Relaxed surfaces of Cu18OBe (R3m)

Miller indices refer to the conventional cell with roughly a = 2.6 Å, c = 117.9 Å. A slab's termination, or an adsorbate's site, needn't be the most stable one. Unless it was free, the lattice is the bulk crystal's, which may come from another functional.

A (0001) slab (1 Be, 18 Cu and 1 O atoms), relaxed in RPBE with the first 16 atoms held:
20
Lattice="2.5521 0 0 -1.276 2.2102 0 0 0 52.1546" pbc="T T F"
Cu 0 1.473 11.206
Cu 0 0 13.287
Cu 1.276 0.737 15.368
Cu 0 1.473 17.45
Cu 0 0 19.528
Cu 1.276 0.737 21.611
Cu 0 1.473 23.689
Cu 0 0 25.772
Cu 1.276 0.737 27.85
Cu 0 1.473 29.934
Cu 0 0 32.012
Cu 1.276 0.737 34.093
Cu 0 1.473 36.174
Cu 0 0 38.255
Cu 1.276 0.737 40.333
Cu 0 1.473 42.391
Cu 0 0 6.929
Cu 1.276 0.737 9.062
Be 1.276 0.737 47.684
O 0 1.473 47.684

A (0001) slab (1 Be, 18 Cu and 1 O atoms), relaxed in RPBE with the first 17 atoms held:
20
Lattice="2.5521 0 0 -1.276 2.2102 0 0 0 52.1546" pbc="T T F"
Cu 0 0 5.679
Cu 1.276 0.737 7.812
Cu 0 1.473 9.956
Cu 0 0 12.037
Cu 1.276 0.737 14.118
Cu 0 1.473 16.2
Cu 0 0 18.278
Cu 1.276 0.737 20.361
Cu 0 1.473 22.439
Cu 0 0 24.522
Cu 1.276 0.737 26.6
Cu 0 1.473 28.684
Cu 0 0 30.762
Cu 1.276 0.737 32.843
Cu 0 1.473 34.924
Cu 0 0 37.005
Cu 1.276 0.737 39.083
Cu 0 1.473 41.214
Be 1.276 0.737 46.629
O 0 1.473 46.63

A (0001) slab with H added as an adsorbate (4 Be, 72 Cu, 1 H and 4 O atoms), relaxed in RPBE with the first 72 atoms held:
81
Lattice="5.1041 0 0 -2.5521 4.4203 0 0 0 52.1546" pbc="T T F"
Be 1.276 0.737 3.22
Be 3.828 0.737 3.22
O 0 1.473 3.221
O 2.552 1.473 3.221
Be 0 2.947 3.22
Be 2.552 2.947 3.22
O -1.276 3.684 3.221
O 1.276 3.684 3.221
Cu 0 1.473 8.514
Cu 2.552 1.473 8.514
Cu -1.276 3.684 8.514
Cu 1.276 3.684 8.514
Cu 1.276 0.737 10.572
Cu 3.828 0.737 10.572
Cu 0 2.947 10.572
Cu 2.552 2.947 10.572
Cu 0 0 12.65
Cu 2.552 0 12.65
Cu -1.276 2.21 12.65
Cu 1.276 2.21 12.65
Cu 0 1.473 14.731
Cu 2.552 1.473 14.731
Cu -1.276 3.684 14.731
Cu 1.276 3.684 14.731
Cu 1.276 0.737 16.811
Cu 3.828 0.737 16.811
Cu 0 2.947 16.811
Cu 2.552 2.947 16.811
Cu 0 0 18.893
Cu 2.552 0 18.893
Cu -1.276 2.21 18.893
Cu 1.276 2.21 18.893
Cu 0 1.473 20.971
Cu 2.552 1.473 20.971
Cu -1.276 3.684 20.971
Cu 1.276 3.684 20.971
Cu 1.276 0.737 23.055
Cu 3.828 0.737 23.055
Cu 0 2.947 23.055
Cu 2.552 2.947 23.055
Cu 0 0 25.132
Cu 2.552 0 25.132
Cu -1.276 2.21 25.132
Cu 1.276 2.21 25.132
Cu 0 1.473 27.216
Cu 2.552 1.473 27.216
Cu -1.276 3.684 27.216
Cu 1.276 3.684 27.216
Cu 1.276 0.737 29.293
Cu 3.828 0.737 29.293
Cu 0 2.947 29.293
Cu 2.552 2.947 29.293
Cu 0 0 31.377
Cu 2.552 0 31.377
Cu -1.276 2.21 31.377
Cu 1.276 2.21 31.377
Cu 0 1.473 33.455
Cu 2.552 1.473 33.455
Cu -1.276 3.684 33.455
Cu 1.276 3.684 33.455
Cu 1.276 0.737 35.537
Cu 3.828 0.737 35.537
Cu 0 2.947 35.537
Cu 2.552 2.947 35.537
Cu 0 0 37.618
Cu 2.552 0 37.618
Cu -1.276 2.21 37.618
Cu 1.276 2.21 37.618
Cu 0 1.473 39.698
Cu 2.552 1.473 39.698
Cu -1.276 3.684 39.698
Cu 1.276 3.684 39.698
Cu 1.276 0.737 41.803
Cu 3.828 0.737 41.803
Cu 0 2.947 41.803
Cu 2.552 2.947 41.905
Cu 2.552 0 43.897
Cu 0 0.002 44.004
Cu -1.274 2.209 44.004
Cu 1.274 2.209 44.004
H 0 1.473 44.942

A (0001) slab with H added as an adsorbate (4 Be, 72 Cu, 1 H and 4 O atoms), relaxed in RPBE with the first 72 atoms held:
81
Lattice="5.1041 0 0 -2.5521 4.4203 0 0 0 52.1546" pbc="T T F"
Be 1.276 0.737 3.22
Be 3.828 0.737 3.22
O 0 1.473 3.221
O 2.552 1.473 3.221
Be 0 2.947 3.22
Be 2.552 2.947 3.22
O -1.276 3.684 3.221
O 1.276 3.684 3.221
Cu 0 1.473 8.514
Cu 2.552 1.473 8.514
Cu -1.276 3.684 8.514
Cu 1.276 3.684 8.514
Cu 1.276 0.737 10.572
Cu 3.828 0.737 10.572
Cu 0 2.947 10.572
Cu 2.552 2.947 10.572
Cu 0 0 12.65
Cu 2.552 0 12.65
Cu -1.276 2.21 12.65
Cu 1.276 2.21 12.65
Cu 0 1.473 14.731
Cu 2.552 1.473 14.731
Cu -1.276 3.684 14.731
Cu 1.276 3.684 14.731
Cu 1.276 0.737 16.811
Cu 3.828 0.737 16.811
Cu 0 2.947 16.811
Cu 2.552 2.947 16.811
Cu 0 0 18.893
Cu 2.552 0 18.893
Cu -1.276 2.21 18.893
Cu 1.276 2.21 18.893
Cu 0 1.473 20.971
Cu 2.552 1.473 20.971
Cu -1.276 3.684 20.971
Cu 1.276 3.684 20.971
Cu 1.276 0.737 23.055
Cu 3.828 0.737 23.055
Cu 0 2.947 23.055
Cu 2.552 2.947 23.055
Cu 0 0 25.132
Cu 2.552 0 25.132
Cu -1.276 2.21 25.132
Cu 1.276 2.21 25.132
Cu 0 1.473 27.216
Cu 2.552 1.473 27.216
Cu -1.276 3.684 27.216
Cu 1.276 3.684 27.216
Cu 1.276 0.737 29.293
Cu 3.828 0.737 29.293
Cu 0 2.947 29.293
Cu 2.552 2.947 29.293
Cu 0 0 31.377
Cu 2.552 0 31.377
Cu -1.276 2.21 31.377
Cu 1.276 2.21 31.377
Cu 0 1.473 33.455
Cu 2.552 1.473 33.455
Cu -1.276 3.684 33.455
Cu 1.276 3.684 33.455
Cu 1.276 0.737 35.537
Cu 3.828 0.737 35.537
Cu 0 2.947 35.537
Cu 2.552 2.947 35.537
Cu 0 0 37.618
Cu 2.552 0 37.618
Cu -1.276 2.21 37.618
Cu 1.276 2.21 37.618
Cu 0 1.473 39.698
Cu 2.552 1.473 39.698
Cu -1.276 3.684 39.698
Cu 1.276 3.684 39.698
Cu 1.276 0.732 41.846
Cu 3.828 0.737 41.768
Cu -0.004 2.949 41.846
Cu 2.556 2.949 41.846
Cu 1.276 2.21 43.932
Cu 2.555 0.002 43.993
Cu 5.101 0.002 43.993
Cu 3.828 2.207 43.993
H 3.828 0.737 44.935

A (0001) slab with H added as an adsorbate (4 Be, 72 Cu, 1 H and 4 O atoms), relaxed in RPBE with the first 68 atoms held:
81
Lattice="5.1041 0 0 -2.5521 4.4203 0 0 0 52.1546" pbc="T T F"
Cu 0 0 5.679
Cu 2.552 0 5.679
Cu -1.276 2.21 5.679
Cu 1.276 2.21 5.679
Cu 1.276 0.737 7.812
Cu 3.828 0.737 7.812
Cu 0 2.947 7.812
Cu 2.552 2.947 7.812
Cu 0 1.473 9.956
Cu 2.552 1.473 9.956
Cu -1.276 3.684 9.956
Cu 1.276 3.684 9.956
Cu 0 0 12.037
Cu 2.552 0 12.037
Cu -1.276 2.21 12.037
Cu 1.276 2.21 12.037
Cu 1.276 0.737 14.118
Cu 3.828 0.737 14.118
Cu 0 2.947 14.118
Cu 2.552 2.947 14.118
Cu 0 1.473 16.2
Cu 2.552 1.473 16.2
Cu -1.276 3.684 16.2
Cu 1.276 3.684 16.2
Cu 0 0 18.278
Cu 2.552 0 18.278
Cu -1.276 2.21 18.278
Cu 1.276 2.21 18.278
Cu 1.276 0.737 20.361
Cu 3.828 0.737 20.361
Cu 0 2.947 20.361
Cu 2.552 2.947 20.361
Cu 0 1.473 22.439
Cu 2.552 1.473 22.439
Cu -1.276 3.684 22.439
Cu 1.276 3.684 22.439
Cu 0 0 24.522
Cu 2.552 0 24.522
Cu -1.276 2.21 24.522
Cu 1.276 2.21 24.522
Cu 1.276 0.737 26.6
Cu 3.828 0.737 26.6
Cu 0 2.947 26.6
Cu 2.552 2.947 26.6
Cu 0 1.473 28.684
Cu 2.552 1.473 28.684
Cu -1.276 3.684 28.684
Cu 1.276 3.684 28.684
Cu 0 0 30.762
Cu 2.552 0 30.762
Cu -1.276 2.21 30.762
Cu 1.276 2.21 30.762
Cu 1.276 0.737 32.843
Cu 3.828 0.737 32.843
Cu 0 2.947 32.843
Cu 2.552 2.947 32.843
Cu 0 1.473 34.924
Cu 2.552 1.473 34.924
Cu -1.276 3.684 34.924
Cu 1.276 3.684 34.924
Cu 0 0 37.005
Cu 2.552 0 37.005
Cu -1.276 2.21 37.005
Cu 1.276 2.21 37.005
Cu 1.276 0.737 39.083
Cu 3.828 0.737 39.083
Cu 0 2.947 39.083
Cu 2.552 2.947 39.083
Cu 2.552 1.473 41.182
Cu 0 1.478 41.25
Cu -1.272 3.681 41.25
Cu 1.272 3.681 41.25
H 0 0 42.18
Be 1.276 0.737 46.594
Be 3.828 0.737 46.594
O 0 1.473 46.595
O 2.552 1.473 46.59
Be 0 2.947 46.596
Be 2.552 2.947 46.594
O -1.276 3.684 46.595
O 1.276 3.684 46.595

A (0001) slab with H added as an adsorbate (4 Be, 72 Cu, 1 H and 4 O atoms), relaxed in RPBE with the first 72 atoms held:
81
Lattice="5.1041 0 0 -2.5521 4.4203 0 0 0 52.1546" pbc="T T F"
Be 1.276 0.737 3.22
Be 3.828 0.737 3.22
O 0 1.473 3.221
O 2.552 1.473 3.221
Be 0 2.947 3.22
Be 2.552 2.947 3.22
O -1.276 3.684 3.221
O 1.276 3.684 3.221
Cu 0 1.473 8.514
Cu 2.552 1.473 8.514
Cu -1.276 3.684 8.514
Cu 1.276 3.684 8.514
Cu 1.276 0.737 10.572
Cu 3.828 0.737 10.572
Cu 0 2.947 10.572
Cu 2.552 2.947 10.572
Cu 0 0 12.65
Cu 2.552 0 12.65
Cu -1.276 2.21 12.65
Cu 1.276 2.21 12.65
Cu 0 1.473 14.731
Cu 2.552 1.473 14.731
Cu -1.276 3.684 14.731
Cu 1.276 3.684 14.731
Cu 1.276 0.737 16.811
Cu 3.828 0.737 16.811
Cu 0 2.947 16.811
Cu 2.552 2.947 16.811
Cu 0 0 18.893
Cu 2.552 0 18.893
Cu -1.276 2.21 18.893
Cu 1.276 2.21 18.893
Cu 0 1.473 20.971
Cu 2.552 1.473 20.971
Cu -1.276 3.684 20.971
Cu 1.276 3.684 20.971
Cu 1.276 0.737 23.055
Cu 3.828 0.737 23.055
Cu 0 2.947 23.055
Cu 2.552 2.947 23.055
Cu 0 0 25.132
Cu 2.552 0 25.132
Cu -1.276 2.21 25.132
Cu 1.276 2.21 25.132
Cu 0 1.473 27.216
Cu 2.552 1.473 27.216
Cu -1.276 3.684 27.216
Cu 1.276 3.684 27.216
Cu 1.276 0.737 29.293
Cu 3.828 0.737 29.293
Cu 0 2.947 29.293
Cu 2.552 2.947 29.293
Cu 0 0 31.377
Cu 2.552 0 31.377
Cu -1.276 2.21 31.377
Cu 1.276 2.21 31.377
Cu 0 1.473 33.455
Cu 2.552 1.473 33.455
Cu -1.276 3.684 33.455
Cu 1.276 3.684 33.455
Cu 1.276 0.737 35.537
Cu 3.828 0.737 35.537
Cu 0 2.947 35.537
Cu 2.552 2.947 35.537
Cu 0 0 37.618
Cu 2.552 0 37.618
Cu -1.276 2.21 37.618
Cu 1.276 2.21 37.618
Cu 0 1.473 39.698
Cu 2.552 1.473 39.698
Cu -1.276 3.684 39.698
Cu 1.276 3.684 39.698
Cu 1.277 0.737 41.827
Cu 3.827 0.737 41.827
Cu 0 2.947 41.847
Cu 2.552 2.946 41.827
Cu 0 0 43.968
Cu 2.552 0.001 43.972
Cu 1.277 2.21 43.972
Cu 3.828 2.21 43.972
H 0 0 45.49

A (0001) slab with Cl added as an adsorbate (4 Be, 1 Cl, 72 Cu and 4 O atoms), relaxed in RPBE with the first 72 atoms held:
81
Lattice="5.1041 0 0 -2.5521 4.4203 0 0 0 52.1546" pbc="T T F"
Be 1.276 0.737 3.22
Be 3.828 0.737 3.22
O 0 1.473 3.221
O 2.552 1.473 3.221
Be 0 2.947 3.22
Be 2.552 2.947 3.22
O -1.276 3.684 3.221
O 1.276 3.684 3.221
Cu 0 1.473 8.514
Cu 2.552 1.473 8.514
Cu -1.276 3.684 8.514
Cu 1.276 3.684 8.514
Cu 1.276 0.737 10.572
Cu 3.828 0.737 10.572
Cu 0 2.947 10.572
Cu 2.552 2.947 10.572
Cu 0 0 12.65
Cu 2.552 0 12.65
Cu -1.276 2.21 12.65
Cu 1.276 2.21 12.65
Cu 0 1.473 14.731
Cu 2.552 1.473 14.731
Cu -1.276 3.684 14.731
Cu 1.276 3.684 14.731
Cu 1.276 0.737 16.811
Cu 3.828 0.737 16.811
Cu 0 2.947 16.811
Cu 2.552 2.947 16.811
Cu 0 0 18.893
Cu 2.552 0 18.893
Cu -1.276 2.21 18.893
Cu 1.276 2.21 18.893
Cu 0 1.473 20.971
Cu 2.552 1.473 20.971
Cu -1.276 3.684 20.971
Cu 1.276 3.684 20.971
Cu 1.276 0.737 23.055
Cu 3.828 0.737 23.055
Cu 0 2.947 23.055
Cu 2.552 2.947 23.055
Cu 0 0 25.132
Cu 2.552 0 25.132
Cu -1.276 2.21 25.132
Cu 1.276 2.21 25.132
Cu 0 1.473 27.216
Cu 2.552 1.473 27.216
Cu -1.276 3.684 27.216
Cu 1.276 3.684 27.216
Cu 1.276 0.737 29.293
Cu 3.828 0.737 29.293
Cu 0 2.947 29.293
Cu 2.552 2.947 29.293
Cu 0 0 31.377
Cu 2.552 0 31.377
Cu -1.276 2.21 31.377
Cu 1.276 2.21 31.377
Cu 0 1.473 33.455
Cu 2.552 1.473 33.455
Cu -1.276 3.684 33.455
Cu 1.276 3.684 33.455
Cu 1.276 0.737 35.537
Cu 3.828 0.737 35.537
Cu 0 2.947 35.537
Cu 2.552 2.947 35.537
Cu 0 0 37.618
Cu 2.552 0 37.618
Cu -1.276 2.21 37.618
Cu 1.276 2.21 37.618
Cu 0 1.473 39.698
Cu 2.552 1.473 39.698
Cu -1.276 3.684 39.698
Cu 1.276 3.684 39.698
Cu 3.828 0.728 41.817
Cu 0.007 2.951 41.817
Cu 2.545 2.951 41.817
Cu 1.276 0.737 41.911
Cu -1.276 2.21 43.851
Cu 0.012 0.007 43.993
Cu 2.54 0.007 43.993
Cu 1.276 2.196 43.993
Cl 1.276 3.684 45.913

A (0001) slab with Cl added as an adsorbate (4 Be, 1 Cl, 72 Cu and 4 O atoms), relaxed in RPBE with the first 72 atoms held:
81
Lattice="5.1041 0 0 -2.5521 4.4203 0 0 0 52.1546" pbc="T T F"
Be 1.276 0.737 3.22
Be 3.828 0.737 3.22
O 0 1.473 3.221
O 2.552 1.473 3.221
Be 0 2.947 3.22
Be 2.552 2.947 3.22
O -1.276 3.684 3.221
O 1.276 3.684 3.221
Cu 0 1.473 8.514
Cu 2.552 1.473 8.514
Cu -1.276 3.684 8.514
Cu 1.276 3.684 8.514
Cu 1.276 0.737 10.572
Cu 3.828 0.737 10.572
Cu 0 2.947 10.572
Cu 2.552 2.947 10.572
Cu 0 0 12.65
Cu 2.552 0 12.65
Cu -1.276 2.21 12.65
Cu 1.276 2.21 12.65
Cu 0 1.473 14.731
Cu 2.552 1.473 14.731
Cu -1.276 3.684 14.731
Cu 1.276 3.684 14.731
Cu 1.276 0.737 16.811
Cu 3.828 0.737 16.811
Cu 0 2.947 16.811
Cu 2.552 2.947 16.811
Cu 0 0 18.893
Cu 2.552 0 18.893
Cu -1.276 2.21 18.893
Cu 1.276 2.21 18.893
Cu 0 1.473 20.971
Cu 2.552 1.473 20.971
Cu -1.276 3.684 20.971
Cu 1.276 3.684 20.971
Cu 1.276 0.737 23.055
Cu 3.828 0.737 23.055
Cu 0 2.947 23.055
Cu 2.552 2.947 23.055
Cu 0 0 25.132
Cu 2.552 0 25.132
Cu -1.276 2.21 25.132
Cu 1.276 2.21 25.132
Cu 0 1.473 27.216
Cu 2.552 1.473 27.216
Cu -1.276 3.684 27.216
Cu 1.276 3.684 27.216
Cu 1.276 0.737 29.293
Cu 3.828 0.737 29.293
Cu 0 2.947 29.293
Cu 2.552 2.947 29.293
Cu 0 0 31.377
Cu 2.552 0 31.377
Cu -1.276 2.21 31.377
Cu 1.276 2.21 31.377
Cu 0 1.473 33.455
Cu 2.552 1.473 33.455
Cu -1.276 3.684 33.455
Cu 1.276 3.684 33.455
Cu 1.276 0.737 35.537
Cu 3.828 0.737 35.537
Cu 0 2.947 35.537
Cu 2.552 2.947 35.537
Cu 0 0 37.618
Cu 2.552 0 37.618
Cu -1.276 2.21 37.618
Cu 1.276 2.21 37.618
Cu 0 1.473 39.698
Cu 2.552 1.473 39.698
Cu -1.276 3.684 39.698
Cu 1.276 3.684 39.698
Cu 1.276 0.737 41.809
Cu 3.828 0.727 41.844
Cu 0.008 2.952 41.844
Cu 2.544 2.952 41.844
Cu -1.276 2.21 43.88
Cu 1.276 2.224 43.977
Cu 0.012 4.414 43.977
Cu 2.54 4.414 43.977
Cl 1.276 0.737 45.908

A (0001) slab with Cl added as an adsorbate (4 Be, 1 Cl, 72 Cu and 4 O atoms), relaxed in RPBE with the first 72 atoms held:
81
Lattice="5.1041 0 0 -2.5521 4.4203 0 0 0 52.1546" pbc="T T F"
Be 1.276 0.737 3.22
Be 3.828 0.737 3.22
O 0 1.473 3.221
O 2.552 1.473 3.221
Be 0 2.947 3.22
Be 2.552 2.947 3.22
O -1.276 3.684 3.221
O 1.276 3.684 3.221
Cu 0 1.473 8.514
Cu 2.552 1.473 8.514
Cu -1.276 3.684 8.514
Cu 1.276 3.684 8.514
Cu 1.276 0.737 10.572
Cu 3.828 0.737 10.572
Cu 0 2.947 10.572
Cu 2.552 2.947 10.572
Cu 0 0 12.65
Cu 2.552 0 12.65
Cu -1.276 2.21 12.65
Cu 1.276 2.21 12.65
Cu 0 1.473 14.731
Cu 2.552 1.473 14.731
Cu -1.276 3.684 14.731
Cu 1.276 3.684 14.731
Cu 1.276 0.737 16.811
Cu 3.828 0.737 16.811
Cu 0 2.947 16.811
Cu 2.552 2.947 16.811
Cu 0 0 18.893
Cu 2.552 0 18.893
Cu -1.276 2.21 18.893
Cu 1.276 2.21 18.893
Cu 0 1.473 20.971
Cu 2.552 1.473 20.971
Cu -1.276 3.684 20.971
Cu 1.276 3.684 20.971
Cu 1.276 0.737 23.055
Cu 3.828 0.737 23.055
Cu 0 2.947 23.055
Cu 2.552 2.947 23.055
Cu 0 0 25.132
Cu 2.552 0 25.132
Cu -1.276 2.21 25.132
Cu 1.276 2.21 25.132
Cu 0 1.473 27.216
Cu 2.552 1.473 27.216
Cu -1.276 3.684 27.216
Cu 1.276 3.684 27.216
Cu 1.276 0.737 29.293
Cu 3.828 0.737 29.293
Cu 0 2.947 29.293
Cu 2.552 2.947 29.293
Cu 0 0 31.377
Cu 2.552 0 31.377
Cu -1.276 2.21 31.377
Cu 1.276 2.21 31.377
Cu 0 1.473 33.455
Cu 2.552 1.473 33.455
Cu -1.276 3.684 33.455
Cu 1.276 3.684 33.455
Cu 1.276 0.737 35.537
Cu 3.828 0.737 35.537
Cu 0 2.947 35.537
Cu 2.552 2.947 35.537
Cu 0 0 37.618
Cu 2.552 0 37.618
Cu -1.276 2.21 37.618
Cu 1.276 2.21 37.618
Cu 0 1.473 39.698
Cu 2.552 1.473 39.698
Cu -1.276 3.684 39.698
Cu 1.276 3.684 39.698
Cu 1.271 0.734 41.836
Cu 3.833 0.734 41.836
Cu 0 2.947 41.833
Cu 2.552 2.952 41.836
Cu -1.276 2.21 43.937
Cu 1.276 2.21 43.937
Cu 0 4.42 43.937
Cu 0 0 44.001
Cl 0 0 46.198
